Relaxed structures from a DFT study of N at the Σ9 (114)[1-10] symmetric tilt grain boundary in fcc Rh

They can include metastable forms and reference structures, such as a clean host or a free molecule. Learned potentials proposed many of the starting structures, and made any amorphous part.

A slab (NRh216, net moment 3.7 μB), relaxed in r2SCAN with the first 32 atoms held:
217
Lattice="10.7498 0 0 5.3749 11.4019 0 0 0 37.09" pbc="T T F"
Rh 3.36 7.096 17.914
Rh 6.048 7.096 17.914
Rh 8.735 7.096 17.914
Rh 11.423 7.096 17.914
Rh 2.017 0.627 18.522
Rh 4.704 0.627 18.522
Rh 7.391 0.627 18.522
Rh 10.079 0.627 18.522
Rh 4.704 5.004 19.015
Rh 7.391 5.004 19.015
Rh 10.079 5.004 19.015
Rh 12.767 5.004 19.015
Rh 4.704 8.548 19.587
Rh 7.391 8.548 19.587
Rh 10.079 8.548 19.587
Rh 12.767 8.548 19.587
Rh 3.36 2.859 19.709
Rh 6.048 2.859 19.709
Rh 8.735 2.859 19.709
Rh 11.423 2.859 19.709
Rh 6.048 10.693 20.263
Rh 8.735 10.693 20.263
Rh 11.423 10.693 20.263
Rh 14.11 10.693 20.263
Rh 3.36 6.315 20.772
Rh 6.048 6.315 20.772
Rh 8.735 6.315 20.772
Rh 11.423 6.315 20.772
Rh 2.017 1.376 21.355
Rh 4.704 1.376 21.355
Rh 7.391 1.376 21.355
Rh 10.079 1.376 21.355
Rh 6.045 5.949 6.499
Rh 8.739 5.949 6.499
Rh 3.37 5.975 6.5
Rh 11.414 5.975 6.5
N 2.018 2.142 6.739
Rh 3.402 3.296 7.255
Rh 11.382 3.294 7.256
Rh 6.054 3.259 7.372
Rh 8.729 3.259 7.372
Rh 4.709 7.888 7.696
Rh 7.392 7.886 7.693
Rh 10.073 7.889 7.696
Rh 12.766 7.909 7.698
Rh 2.017 0.675 7.9
Rh 4.773 0.824 7.979
Rh 10.011 0.824 7.979
Rh 7.392 0.885 7.95
Rh 4.71 5.339 8.591
Rh 7.392 5.342 8.586
Rh 10.074 5.339 8.591
Rh 12.767 5.362 8.586
Rh 6.041 9.91 8.901
Rh 8.743 9.91 8.901
Rh 11.423 9.92 8.899
Rh 14.111 9.919 8.9
Rh 2.017 2.827 9.542
Rh 4.696 2.846 9.544
Rh 10.087 2.847 9.543
Rh 7.392 2.86 9.565
Rh 6.054 7.337 9.905
Rh 8.73 7.336 9.905
Rh 11.421 7.323 9.898
Rh 14.113 7.323 9.898
Rh 2.017 0.322 10.444
Rh 4.701 0.311 10.432
Rh 7.392 0.313 10.424
Rh 10.083 0.311 10.432
Rh 3.356 4.766 10.794
Rh 6.044 4.772 10.802
Rh 8.739 4.773 10.802
Rh 11.427 4.765 10.794
Rh 4.702 9.209 11.231
Rh 7.393 9.209 11.231
Rh 10.083 9.209 11.23
Rh 12.767 9.211 11.224
Rh 3.356 2.228 11.74
Rh 6.048 2.226 11.747
Rh 8.736 2.225 11.747
Rh 11.427 2.229 11.74
Rh 4.701 6.684 12.115
Rh 7.392 6.681 12.12
Rh 10.082 6.684 12.115
Rh 12.767 6.687 12.116
Rh 6.047 11.075 12.647
Rh 8.737 11.075 12.647
Rh 11.425 11.079 12.639
Rh 14.109 11.079 12.639
Rh 2.017 4.15 13.036
Rh 4.705 4.149 13.036
Rh 7.392 4.15 13.036
Rh 10.079 4.149 13.036
Rh 6.048 8.587 13.508
Rh 8.736 8.587 13.508
Rh 11.425 8.589 13.51
Rh 14.109 8.589 13.509
Rh 2.017 1.559 13.973
Rh 4.702 1.564 13.968
Rh 7.391 1.565 13.966
Rh 10.082 1.564 13.968
Rh 3.36 6.079 14.35
Rh 6.047 6.08 14.351
Rh 8.736 6.08 14.351
Rh 11.423 6.08 14.351
Rh 10.079 10.461 14.941
Rh 12.768 10.46 14.949
Rh 15.455 10.461 14.941
Rh 7.392 10.457 14.954
Rh 3.36 3.477 15.215
Rh 6.047 3.477 15.216
Rh 8.737 3.477 15.216
Rh 11.424 3.477 15.215
Rh 4.703 7.989 15.786
Rh 7.391 7.985 15.785
Rh 10.079 7.989 15.785
Rh 12.766 7.987 15.786
Rh 0.672 0.945 16.233
Rh 3.361 0.945 16.232
Rh 6.048 0.945 16.229
Rh 8.735 0.945 16.23
Rh 4.704 5.369 16.478
Rh 7.391 5.367 16.479
Rh 10.079 5.369 16.478
Rh 12.766 5.369 16.478
Rh 2.017 2.935 17.414
Rh 4.704 2.935 17.413
Rh 7.392 2.934 17.413
Rh 10.079 2.935 17.413
Rh 6.047 9.837 17.384
Rh 8.735 9.837 17.384
Rh 11.422 9.84 17.381
Rh 14.11 9.84 17.381
Rh 2.016 4.139 21.919
Rh 4.704 4.139 21.917
Rh 7.391 4.139 21.918
Rh 10.078 4.139 21.917
Rh 6.048 8.629 21.876
Rh 8.735 8.629 21.876
Rh 11.423 8.629 21.875
Rh 14.11 8.629 21.876
Rh 6.047 11.062 22.809
Rh 8.735 11.062 22.809
Rh 11.422 11.062 22.809
Rh 14.109 11.062 22.809
Rh 4.704 6.648 23.067
Rh 7.391 6.648 23.067
Rh 10.079 6.648 23.067
Rh 12.766 6.648 23.067
Rh 3.36 2.279 23.474
Rh 6.048 2.279 23.474
Rh 8.735 2.279 23.473
Rh 11.422 2.279 23.473
Rh 4.704 9.17 24.077
Rh 7.391 9.17 24.077
Rh 10.079 9.17 24.077
Rh 12.766 9.17 24.077
Rh 3.361 4.753 24.35
Rh 6.048 4.753 24.35
Rh 8.736 4.753 24.35
Rh 11.423 4.753 24.35
Rh 2.016 0.363 24.935
Rh 4.704 0.363 24.935
Rh 7.391 0.363 24.935
Rh 10.079 0.363 24.935
Rh 6.048 7.27 25.341
Rh 8.735 7.27 25.341
Rh 11.422 7.27 25.341
Rh 14.11 7.27 25.341
Rh 2.016 2.875 25.753
Rh 4.704 2.875 25.753
Rh 7.391 2.875 25.753
Rh 10.079 2.875 25.753
Rh 6.048 9.843 26.273
Rh 8.735 9.843 26.273
Rh 11.422 9.843 26.273
Rh 14.11 9.843 26.273
Rh 4.704 5.375 26.63
Rh 7.391 5.375 26.63
Rh 10.078 5.375 26.63
Rh 12.766 5.375 26.63
Rh 0.673 0.959 27.148
Rh 3.36 0.959 27.148
Rh 6.048 0.959 27.148
Rh 8.735 0.959 27.148
Rh 4.703 7.888 27.569
Rh 7.39 7.888 27.569
Rh 10.078 7.888 27.569
Rh 12.765 7.888 27.569
Rh 3.36 3.464 27.984
Rh 6.047 3.464 27.984
Rh 8.735 3.464 27.984
Rh 11.422 3.464 27.984
Rh 7.392 10.46 28.475
Rh 10.079 10.46 28.475
Rh 12.767 10.46 28.475
Rh 15.454 10.46 28.475
Rh 3.36 6.038 28.926
Rh 6.048 6.038 28.926
Rh 8.735 6.038 28.926
Rh 11.423 6.038 28.926
Rh 2.017 1.624 29.428
Rh 4.705 1.624 29.428
Rh 7.392 1.624 29.428
Rh 10.08 1.624 29.428
Rh 6.048 8.568 29.725
Rh 8.736 8.568 29.725
Rh 11.423 8.568 29.725
Rh 14.11 8.568 29.725
Rh 2.017 4.142 30.102
Rh 4.704 4.142 30.102
Rh 7.391 4.142 30.102
Rh 10.079 4.142 30.102
Rh 6.048 11.108 30.59
Rh 8.735 11.108 30.59
Rh 11.423 11.108 30.59
Rh 14.11 11.108 30.59

A slab (NRh216, net moment 3 μB), relaxed in r2SCAN with the first 32 atoms held:
217
Lattice="10.7498 0 0 5.3749 11.4019 0 0 0 37.09" pbc="T T F"
Rh 3.36 7.096 17.914
Rh 6.048 7.096 17.914
Rh 8.735 7.096 17.914
Rh 11.423 7.096 17.914
Rh 2.017 0.627 18.522
Rh 4.704 0.627 18.522
Rh 7.391 0.627 18.522
Rh 10.079 0.627 18.522
Rh 4.704 5.004 19.015
Rh 7.391 5.004 19.015
Rh 10.079 5.004 19.015
Rh 12.767 5.004 19.015
Rh 4.704 8.548 19.587
Rh 7.391 8.548 19.587
Rh 10.079 8.548 19.587
Rh 12.767 8.548 19.587
Rh 3.36 2.859 19.709
Rh 6.048 2.859 19.709
Rh 8.735 2.859 19.709
Rh 11.423 2.859 19.709
Rh 6.048 10.693 20.263
Rh 8.735 10.693 20.263
Rh 11.423 10.693 20.263
Rh 14.11 10.693 20.263
Rh 3.36 6.315 20.772
Rh 6.048 6.315 20.772
Rh 8.735 6.315 20.772
Rh 11.423 6.315 20.772
Rh 2.017 1.376 21.355
Rh 4.704 1.376 21.355
Rh 7.391 1.376 21.355
Rh 10.079 1.376 21.355
N 12.767 6.933 6.063
Rh 3.446 5.785 6.392
Rh 11.339 5.785 6.392
Rh 6.071 5.955 6.496
Rh 8.714 5.956 6.496
Rh 3.36 3.216 7.382
Rh 6.044 3.248 7.381
Rh 8.74 3.249 7.381
Rh 11.424 3.216 7.382
Rh 4.752 7.898 7.713
Rh 7.391 7.898 7.697
Rh 10.031 7.898 7.713
Rh 12.766 7.955 7.654
Rh 2.017 0.838 7.959
Rh 4.703 0.89 7.952
Rh 7.392 0.881 7.957
Rh 10.081 0.89 7.952
Rh 4.695 5.337 8.587
Rh 7.392 5.325 8.585
Rh 10.089 5.337 8.588
Rh 12.767 5.301 8.604
Rh 6.052 9.931 8.894
Rh 8.733 9.931 8.894
Rh 11.418 9.938 8.879
Rh 14.117 9.937 8.879
Rh 2.017 2.832 9.567
Rh 4.707 2.854 9.571
Rh 7.392 2.854 9.568
Rh 10.077 2.854 9.571
Rh 6.045 7.314 9.903
Rh 8.739 7.314 9.903
Rh 11.429 7.312 9.873
Rh 14.105 7.311 9.873
Rh 2.017 0.306 10.421
Rh 4.707 0.308 10.416
Rh 7.392 0.314 10.419
Rh 10.076 0.308 10.416
Rh 3.362 4.772 10.81
Rh 6.054 4.769 10.817
Rh 8.73 4.769 10.817
Rh 11.422 4.772 10.81
Rh 4.701 9.211 11.215
Rh 7.392 9.205 11.224
Rh 10.084 9.211 11.215
Rh 12.767 9.206 11.211
Rh 3.361 2.223 11.752
Rh 6.048 2.222 11.752
Rh 8.736 2.222 11.752
Rh 11.423 2.222 11.752
Rh 4.702 6.692 12.12
Rh 7.392 6.691 12.117
Rh 10.081 6.692 12.12
Rh 12.766 6.693 12.115
Rh 6.048 11.08 12.635
Rh 8.736 11.08 12.635
Rh 11.424 11.079 12.634
Rh 14.109 11.078 12.634
Rh 4.7 4.148 13.039
Rh 7.392 4.15 13.04
Rh 10.084 4.148 13.039
Rh 2.017 4.151 13.039
Rh 6.047 8.591 13.502
Rh 8.737 8.591 13.502
Rh 11.424 8.591 13.503
Rh 14.11 8.591 13.503
Rh 2.017 1.556 13.975
Rh 4.705 1.557 13.975
Rh 7.392 1.556 13.976
Rh 10.079 1.557 13.975
Rh 3.359 6.081 14.351
Rh 6.044 6.079 14.35
Rh 8.739 6.079 14.351
Rh 11.423 6.081 14.351
Rh 7.392 10.459 14.945
Rh 10.079 10.46 14.944
Rh 12.767 10.459 14.944
Rh 15.455 10.46 14.944
Rh 3.361 3.476 15.215
Rh 6.05 3.476 15.218
Rh 8.734 3.476 15.218
Rh 11.423 3.476 15.215
Rh 4.703 7.989 15.783
Rh 7.391 7.987 15.782
Rh 10.079 7.989 15.782
Rh 12.766 7.989 15.783
Rh 0.672 0.944 16.233
Rh 3.361 0.944 16.233
Rh 6.048 0.943 16.234
Rh 8.735 0.943 16.234
Rh 4.703 5.369 16.478
Rh 7.391 5.369 16.475
Rh 10.079 5.369 16.478
Rh 12.766 5.367 16.48
Rh 2.017 2.934 17.414
Rh 4.703 2.935 17.416
Rh 7.392 2.935 17.416
Rh 10.08 2.934 17.416
Rh 6.047 9.837 17.381
Rh 8.735 9.837 17.383
Rh 11.422 9.838 17.382
Rh 14.11 9.837 17.382
Rh 2.016 4.138 21.916
Rh 4.703 4.139 21.919
Rh 7.391 4.139 21.916
Rh 10.078 4.139 21.919
Rh 6.048 8.629 21.876
Rh 8.735 8.629 21.876
Rh 11.423 8.629 21.876
Rh 14.11 8.629 21.876
Rh 6.047 11.062 22.809
Rh 8.735 11.061 22.809
Rh 11.422 11.062 22.809
Rh 14.109 11.062 22.809
Rh 4.704 6.648 23.067
Rh 7.391 6.648 23.067
Rh 10.079 6.648 23.067
Rh 12.766 6.648 23.067
Rh 3.36 2.279 23.474
Rh 6.047 2.279 23.474
Rh 8.735 2.279 23.473
Rh 11.422 2.279 23.474
Rh 4.704 9.17 24.077
Rh 7.391 9.17 24.077
Rh 10.079 9.17 24.077
Rh 12.766 9.17 24.077
Rh 3.36 4.753 24.351
Rh 6.048 4.753 24.35
Rh 8.735 4.753 24.35
Rh 11.423 4.753 24.351
Rh 2.016 0.363 24.935
Rh 4.704 0.363 24.935
Rh 7.391 0.363 24.935
Rh 10.079 0.363 24.935
Rh 6.047 7.27 25.341
Rh 8.735 7.27 25.341
Rh 11.422 7.27 25.341
Rh 14.11 7.27 25.341
Rh 2.016 2.875 25.753
Rh 4.704 2.875 25.753
Rh 7.391 2.875 25.753
Rh 10.079 2.875 25.753
Rh 6.047 9.843 26.273
Rh 8.735 9.843 26.273
Rh 11.422 9.843 26.273
Rh 14.11 9.843 26.273
Rh 4.704 5.375 26.63
Rh 7.391 5.375 26.63
Rh 10.078 5.375 26.63
Rh 12.766 5.375 26.63
Rh 0.673 0.959 27.149
Rh 3.36 0.959 27.149
Rh 6.048 0.959 27.148
Rh 8.735 0.959 27.148
Rh 4.703 7.888 27.569
Rh 7.39 7.888 27.569
Rh 10.078 7.888 27.569
Rh 12.765 7.888 27.569
Rh 3.36 3.464 27.985
Rh 6.047 3.464 27.985
Rh 8.735 3.464 27.985
Rh 11.422 3.464 27.985
Rh 7.392 10.46 28.475
Rh 10.079 10.46 28.475
Rh 12.766 10.46 28.475
Rh 15.454 10.46 28.475
Rh 3.36 6.038 28.926
Rh 6.048 6.038 28.926
Rh 8.735 6.038 28.926
Rh 11.423 6.038 28.926
Rh 2.017 1.624 29.428
Rh 4.705 1.624 29.428
Rh 7.392 1.624 29.428
Rh 10.079 1.624 29.428
Rh 6.048 8.569 29.725
Rh 8.735 8.569 29.725
Rh 11.423 8.569 29.725
Rh 14.11 8.569 29.725
Rh 2.017 4.143 30.103
Rh 4.704 4.143 30.103
Rh 7.391 4.143 30.103
Rh 10.079 4.143 30.103
Rh 6.048 11.108 30.59
Rh 8.735 11.108 30.59
Rh 11.423 11.108 30.59
Rh 14.11 11.108 30.59

A slab (NRh216, net moment 4.2 μB), relaxed in r2SCAN with the first 32 atoms held:
217
Lattice="10.7498 0 0 5.3749 11.4019 0 0 0 37.09" pbc="T T F"
Rh 3.36 7.096 17.914
Rh 6.048 7.096 17.914
Rh 8.735 7.096 17.914
Rh 11.423 7.096 17.914
Rh 2.017 0.627 18.522
Rh 4.704 0.627 18.522
Rh 7.391 0.627 18.522
Rh 10.079 0.627 18.522
Rh 4.704 5.004 19.015
Rh 7.391 5.004 19.015
Rh 10.079 5.004 19.015
Rh 12.767 5.004 19.015
Rh 4.704 8.548 19.587
Rh 7.391 8.548 19.587
Rh 10.079 8.548 19.587
Rh 12.767 8.548 19.587
Rh 3.36 2.859 19.709
Rh 6.048 2.859 19.709
Rh 8.735 2.859 19.709
Rh 11.423 2.859 19.709
Rh 6.048 10.693 20.263
Rh 8.735 10.693 20.263
Rh 11.423 10.693 20.263
Rh 14.11 10.693 20.263
Rh 3.36 6.315 20.772
Rh 6.048 6.315 20.772
Rh 8.735 6.315 20.772
Rh 11.423 6.315 20.772
Rh 2.017 1.376 21.355
Rh 4.704 1.376 21.355
Rh 7.391 1.376 21.355
Rh 10.079 1.376 21.355
Rh 3.361 5.946 6.498
Rh 6.048 5.946 6.498
Rh 8.736 5.946 6.498
Rh 11.423 5.946 6.498
Rh 3.361 3.238 7.383
Rh 6.048 3.238 7.383
Rh 8.736 3.238 7.383
Rh 11.423 3.238 7.383
Rh 4.704 7.884 7.695
Rh 7.391 7.884 7.695
Rh 10.079 7.884 7.695
Rh 12.766 7.884 7.695
Rh 2.018 0.885 7.955
Rh 4.705 0.885 7.955
Rh 7.393 0.885 7.955
Rh 10.08 0.885 7.955
Rh 4.705 5.325 8.581
Rh 7.392 5.325 8.581
Rh 10.08 5.325 8.581
Rh 12.767 5.325 8.581
Rh 6.048 9.922 8.885
Rh 8.736 9.922 8.885
Rh 11.423 9.922 8.885
Rh 14.111 9.922 8.885
Rh 2.017 2.854 9.572
Rh 4.705 2.854 9.572
Rh 7.392 2.854 9.572
Rh 10.079 2.854 9.572
Rh 6.049 7.318 9.897
Rh 8.736 7.318 9.897
Rh 11.423 7.318 9.897
Rh 14.111 7.318 9.897
Rh 2.017 0.31 10.415
Rh 4.704 0.31 10.415
Rh 7.392 0.31 10.415
Rh 10.079 0.31 10.415
Rh 3.361 4.776 10.81
Rh 6.048 4.776 10.81
Rh 8.736 4.776 10.81
Rh 11.423 4.776 10.81
Rh 4.705 9.211 11.216
Rh 7.393 9.211 11.216
Rh 10.08 9.211 11.215
Rh 12.767 9.211 11.215
Rh 3.361 2.222 11.752
Rh 6.048 2.222 11.752
Rh 8.736 2.222 11.752
Rh 11.423 2.222 11.752
Rh 4.705 6.691 12.118
Rh 7.392 6.691 12.118
Rh 10.079 6.691 12.118
Rh 12.767 6.691 12.118
Rh 6.048 11.081 12.632
Rh 8.736 11.08 12.632
Rh 11.423 11.08 12.632
Rh 14.11 11.08 12.632
Rh 2.017 4.149 13.04
Rh 4.705 4.149 13.04
Rh 7.392 4.149 13.04
Rh 10.079 4.149 13.04
Rh 6.048 8.592 13.503
Rh 8.736 8.592 13.502
Rh 11.423 8.592 13.502
Rh 14.111 8.592 13.502
Rh 2.017 1.558 13.975
Rh 4.704 1.558 13.975
Rh 7.392 1.558 13.975
Rh 10.079 1.558 13.975
Rh 3.36 6.081 14.351
Rh 6.048 6.081 14.351
Rh 8.735 6.081 14.351
Rh 11.422 6.081 14.351
Rh 7.392 10.46 14.943
Rh 10.08 10.46 14.943
Rh 12.767 10.46 14.943
Rh 15.455 10.46 14.943
Rh 3.361 3.476 15.217
Rh 6.048 3.476 15.217
Rh 8.735 3.476 15.217
Rh 11.423 3.476 15.217
Rh 4.704 7.988 15.782
Rh 7.391 7.988 15.782
Rh 10.079 7.988 15.782
Rh 12.766 7.988 15.782
Rh 0.673 0.943 16.233
Rh 3.36 0.943 16.233
Rh 6.048 0.943 16.234
Rh 8.736 0.943 16.233
Rh 4.704 5.369 16.478
Rh 7.391 5.368 16.478
Rh 10.079 5.369 16.478
Rh 12.766 5.369 16.478
Rh 2.017 2.935 17.414
Rh 4.704 2.935 17.415
Rh 7.392 2.935 17.415
Rh 10.079 2.935 17.415
Rh 6.047 9.838 17.383
Rh 8.735 9.837 17.381
Rh 11.422 9.837 17.379
Rh 14.11 9.837 17.381
Rh 2.016 4.138 21.917
Rh 4.704 4.135 21.918
Rh 7.39 4.135 21.919
Rh 10.078 4.138 21.918
Rh 6.047 8.628 21.875
Rh 8.733 8.628 21.875
Rh 11.423 8.629 21.876
Rh 14.112 8.628 21.876
Rh 6.047 11.059 22.807
Rh 8.736 11.06 22.805
Rh 11.422 11.066 22.819
Rh 14.108 11.06 22.805
Rh 4.705 6.643 23.067
Rh 7.39 6.643 23.067
Rh 10.078 6.646 23.066
Rh 12.767 6.646 23.066
Rh 3.36 2.277 23.481
Rh 6.047 2.278 23.479
Rh 8.735 2.277 23.481
Rh 11.422 2.275 23.477
Rh 4.705 9.169 24.077
Rh 7.39 9.168 24.076
Rh 10.077 9.165 24.075
Rh 12.768 9.165 24.075
Rh 6.048 4.746 24.349
Rh 3.364 4.753 24.354
Rh 8.733 4.753 24.353
Rh 11.423 4.751 24.356
Rh 2.024 0.364 24.924
Rh 4.701 0.358 24.935
Rh 7.395 0.358 24.935
Rh 10.072 0.364 24.924
Rh 6.048 7.257 25.345
Rh 8.728 7.273 25.333
Rh 11.422 7.273 25.339
Rh 14.117 7.273 25.333
Rh 2.037 2.878 25.75
Rh 4.705 2.87 25.768
Rh 7.39 2.87 25.768
Rh 10.057 2.878 25.75
Rh 6.048 9.833 26.265
Rh 8.727 9.844 26.274
Rh 11.422 9.843 26.272
Rh 14.117 9.845 26.274
Rh 4.703 5.37 26.638
Rh 7.393 5.37 26.638
Rh 10.072 5.385 26.624
Rh 12.773 5.385 26.624
Rh 0.673 0.889 27.148
Rh 6.047 0.958 27.136
Rh 3.355 0.953 27.158
Rh 8.74 0.953 27.158
Rh 4.708 7.883 27.569
Rh 7.385 7.882 27.569
Rh 10.072 7.897 27.565
Rh 12.771 7.897 27.565
Rh 6.048 3.447 28.011
Rh 3.372 3.463 28.017
Rh 8.723 3.463 28.017
Rh 11.422 3.554 27.969
Rh 7.394 10.442 28.505
Rh 15.451 10.442 28.505
Rh 10.074 10.457 28.469
Rh 12.771 10.457 28.469
N 11.422 1.824 28.805
Rh 3.361 6.044 28.924
Rh 6.048 6.021 28.928
Rh 8.735 6.044 28.925
Rh 11.423 6.052 28.902
Rh 4.724 1.583 29.444
Rh 7.373 1.582 29.444
Rh 6.048 8.539 29.74
Rh 8.736 8.54 29.735
Rh 14.11 8.54 29.735
Rh 11.423 8.567 29.723
Rh 2.167 1.728 29.916
Rh 9.929 1.729 29.918
Rh 4.703 4.143 30.124
Rh 7.393 4.143 30.124
Rh 2.032 4.246 30.18
Rh 10.064 4.247 30.18
Rh 8.786 11.017 30.635
Rh 11.422 11.048 30.617
Rh 14.059 11.017 30.635
Rh 6.047 10.985 30.662

A slab (Rh216, net moment 4.3 μB), relaxed in r2SCAN with the first 32 atoms held:
216
Lattice="10.7498 0 0 5.3749 11.4019 0 0 0 37.09" pbc="T T F"
Rh 3.36 7.096 17.914
Rh 6.048 7.096 17.914
Rh 8.735 7.096 17.914
Rh 11.423 7.096 17.914
Rh 2.017 0.627 18.522
Rh 4.704 0.627 18.522
Rh 7.391 0.627 18.522
Rh 10.079 0.627 18.522
Rh 4.704 5.004 19.015
Rh 7.391 5.004 19.015
Rh 10.079 5.004 19.015
Rh 12.767 5.004 19.015
Rh 4.704 8.548 19.587
Rh 7.391 8.548 19.587
Rh 10.079 8.548 19.587
Rh 12.767 8.548 19.587
Rh 3.36 2.859 19.709
Rh 6.048 2.859 19.709
Rh 8.735 2.859 19.709
Rh 11.423 2.859 19.709
Rh 6.048 10.693 20.263
Rh 8.735 10.693 20.263
Rh 11.423 10.693 20.263
Rh 14.11 10.693 20.263
Rh 3.36 6.315 20.772
Rh 6.048 6.315 20.772
Rh 8.735 6.315 20.772
Rh 11.423 6.315 20.772
Rh 2.017 1.376 21.355
Rh 4.704 1.376 21.355
Rh 7.391 1.376 21.355
Rh 10.079 1.376 21.355
Rh 3.361 5.946 6.497
Rh 6.048 5.946 6.497
Rh 8.736 5.946 6.497
Rh 11.423 5.946 6.497
Rh 3.361 3.24 7.383
Rh 6.048 3.239 7.383
Rh 8.736 3.239 7.383
Rh 11.423 3.24 7.383
Rh 4.704 7.884 7.695
Rh 7.392 7.884 7.695
Rh 10.079 7.884 7.695
Rh 12.766 7.884 7.695
Rh 2.018 0.885 7.955
Rh 4.705 0.886 7.955
Rh 7.392 0.886 7.955
Rh 10.08 0.886 7.955
Rh 4.705 5.326 8.581
Rh 7.392 5.326 8.581
Rh 10.08 5.326 8.581
Rh 12.767 5.327 8.581
Rh 6.049 9.922 8.886
Rh 8.736 9.922 8.886
Rh 11.423 9.923 8.885
Rh 14.111 9.923 8.885
Rh 2.017 2.854 9.573
Rh 4.705 2.855 9.573
Rh 7.392 2.855 9.573
Rh 10.08 2.855 9.573
Rh 6.049 7.319 9.897
Rh 8.736 7.319 9.897
Rh 11.424 7.319 9.897
Rh 14.111 7.319 9.897
Rh 2.017 0.31 10.415
Rh 4.704 0.31 10.415
Rh 7.392 0.31 10.415
Rh 10.079 0.31 10.415
Rh 3.361 4.776 10.81
Rh 6.048 4.776 10.81
Rh 8.736 4.776 10.81
Rh 11.423 4.776 10.81
Rh 4.705 9.212 11.216
Rh 7.393 9.212 11.216
Rh 10.08 9.212 11.216
Rh 12.767 9.212 11.216
Rh 3.361 2.223 11.752
Rh 6.048 2.223 11.752
Rh 8.736 2.223 11.752
Rh 11.423 2.223 11.752
Rh 4.705 6.691 12.119
Rh 7.392 6.691 12.119
Rh 10.079 6.691 12.119
Rh 12.767 6.691 12.119
Rh 6.048 11.081 12.633
Rh 8.736 11.081 12.633
Rh 11.423 11.081 12.632
Rh 14.11 11.081 12.632
Rh 2.017 4.149 13.04
Rh 4.705 4.149 13.04
Rh 7.392 4.149 13.04
Rh 10.08 4.149 13.04
Rh 6.048 8.592 13.503
Rh 8.736 8.592 13.503
Rh 11.423 8.592 13.503
Rh 14.111 8.592 13.503
Rh 2.017 1.558 13.975
Rh 4.704 1.558 13.975
Rh 7.392 1.558 13.975
Rh 10.079 1.558 13.975
Rh 3.36 6.081 14.351
Rh 6.048 6.081 14.351
Rh 8.735 6.081 14.351
Rh 11.422 6.081 14.351
Rh 7.393 10.46 14.944
Rh 10.08 10.46 14.944
Rh 12.767 10.46 14.944
Rh 15.455 10.46 14.944
Rh 3.361 3.476 15.217
Rh 6.048 3.476 15.217
Rh 8.736 3.476 15.217
Rh 11.423 3.476 15.217
Rh 4.704 7.989 15.782
Rh 7.391 7.989 15.782
Rh 10.079 7.989 15.782
Rh 12.766 7.989 15.782
Rh 0.673 0.943 16.234
Rh 3.361 0.943 16.234
Rh 6.048 0.943 16.233
Rh 8.735 0.943 16.234
Rh 4.704 5.369 16.478
Rh 7.391 5.369 16.478
Rh 10.079 5.369 16.478
Rh 12.766 5.369 16.478
Rh 2.017 2.934 17.415
Rh 4.705 2.935 17.415
Rh 7.392 2.934 17.415
Rh 10.079 2.934 17.415
Rh 6.047 9.837 17.382
Rh 8.735 9.837 17.382
Rh 11.422 9.837 17.382
Rh 14.11 9.837 17.382
Rh 2.016 4.139 21.918
Rh 4.703 4.139 21.918
Rh 7.391 4.139 21.918
Rh 10.078 4.139 21.918
Rh 6.048 8.629 21.876
Rh 8.735 8.629 21.876
Rh 11.423 8.629 21.876
Rh 14.11 8.629 21.876
Rh 6.047 11.062 22.809
Rh 8.735 11.062 22.809
Rh 11.422 11.062 22.809
Rh 14.109 11.062 22.809
Rh 4.704 6.648 23.067
Rh 7.391 6.648 23.067
Rh 10.079 6.648 23.067
Rh 12.766 6.648 23.067
Rh 3.36 2.279 23.474
Rh 6.048 2.279 23.474
Rh 8.735 2.279 23.474
Rh 11.422 2.279 23.474
Rh 4.704 9.17 24.077
Rh 7.391 9.17 24.077
Rh 10.079 9.17 24.077
Rh 12.766 9.17 24.077
Rh 3.361 4.753 24.35
Rh 6.048 4.753 24.35
Rh 8.736 4.753 24.35
Rh 11.423 4.753 24.35
Rh 2.016 0.363 24.935
Rh 4.704 0.363 24.935
Rh 7.391 0.363 24.935
Rh 10.079 0.363 24.935
Rh 6.048 7.27 25.341
Rh 8.735 7.27 25.341
Rh 11.422 7.27 25.341
Rh 14.11 7.27 25.341
Rh 2.016 2.875 25.753
Rh 4.704 2.875 25.753
Rh 7.391 2.875 25.753
Rh 10.079 2.875 25.753
Rh 6.047 9.843 26.273
Rh 8.735 9.843 26.273
Rh 11.422 9.843 26.273
Rh 14.11 9.843 26.273
Rh 4.704 5.375 26.63
Rh 7.391 5.375 26.63
Rh 10.078 5.375 26.63
Rh 12.766 5.375 26.63
Rh 0.673 0.959 27.149
Rh 3.36 0.959 27.149
Rh 6.048 0.959 27.149
Rh 8.735 0.959 27.149
Rh 4.703 7.888 27.569
Rh 7.39 7.888 27.569
Rh 10.078 7.888 27.569
Rh 12.765 7.888 27.569
Rh 3.36 3.464 27.985
Rh 6.047 3.464 27.985
Rh 8.735 3.464 27.985
Rh 11.422 3.464 27.985
Rh 7.392 10.46 28.475
Rh 10.079 10.46 28.475
Rh 12.767 10.46 28.475
Rh 15.454 10.46 28.475
Rh 3.36 6.038 28.926
Rh 6.048 6.038 28.926
Rh 8.735 6.038 28.926
Rh 11.423 6.038 28.926
Rh 2.017 1.624 29.428
Rh 4.705 1.624 29.428
Rh 7.392 1.624 29.428
Rh 10.08 1.624 29.428
Rh 6.048 8.568 29.725
Rh 8.736 8.568 29.725
Rh 11.423 8.568 29.725
Rh 14.11 8.568 29.725
Rh 2.017 4.142 30.103
Rh 4.704 4.142 30.103
Rh 7.391 4.142 30.103
Rh 10.079 4.142 30.103
Rh 6.048 11.108 30.59
Rh 8.735 11.108 30.59
Rh 11.423 11.108 30.59
Rh 14.11 11.108 30.59
